Relaxed crystal structures

NdH2F (Fm-3m), relaxed in r2SCAN:
{"group": "Fm-3m", "cell": {"a": 5.51}, "sites": [["Nd", "4a", 0, 0, 0], ["H", "8c", 0.25, 0.25, 0.25], ["F", "4b", 0.5, 0.5, 0.5]]}

Li2NdIn (Fm-3m), relaxed in r2SCAN:
{"group": "Fm-3m", "cell": {"a": 6.992}, "sites": [["Nd", "4a", 0, 0, 0], ["Li", "8c", 0.25, 0.25, 0.25], ["In", "4b", 0.5, 0.5, 0.5]]}

Li2NdSn (Fm-3m), relaxed in r2SCAN:
{"group": "Fm-3m", "cell": {"a": 6.906}, "sites": [["Nd", "4a", 0, 0, 0], ["Li", "8c", 0.25, 0.25, 0.25], ["Sn", "4b", 0.5, 0.5, 0.5]]}

Li2NdGa (Fm-3m), relaxed in r2SCAN:
{"group": "Fm-3m", "cell": {"a": 6.741}, "sites": [["Nd", "4a", 0, 0, 0], ["Li", "8c", 0.25, 0.25, 0.25], ["Ga", "4b", 0.5, 0.5, 0.5]]}

NdMg2Cd (Fm-3m), relaxed in r2SCAN:
{"group": "Fm-3m", "cell": {"a": 7.262}, "sites": [["Nd", "4a", 0, 0, 0], ["Mg", "8c", 0.25, 0.25, 0.25], ["Cd", "4b", 0.5, 0.5, 0.5]]}

Li2NdCd (Fm-3m), relaxed in r2SCAN:
{"group": "Fm-3m", "cell": {"a": 7.051}, "sites": [["Nd", "4a", 0, 0, 0], ["Li", "8c", 0.25, 0.25, 0.25], ["Cd", "4b", 0.5, 0.5, 0.5]]}

LiNdCd2 (Fm-3m), relaxed in r2SCAN:
{"group": "Fm-3m", "cell": {"a": 7.261}, "sites": [["Nd", "4a", 0, 0, 0], ["Cd", "8c", 0.25, 0.25, 0.25], ["Li", "4b", 0.5, 0.5, 0.5]]}

Li2NdTl (Fm-3m), relaxed in r2SCAN:
{"group": "Fm-3m", "cell": {"a": 6.97}, "sites": [["Nd", "4a", 0, 0, 0], ["Li", "8c", 0.25, 0.25, 0.25], ["Tl", "4b", 0.5, 0.5, 0.5]]}
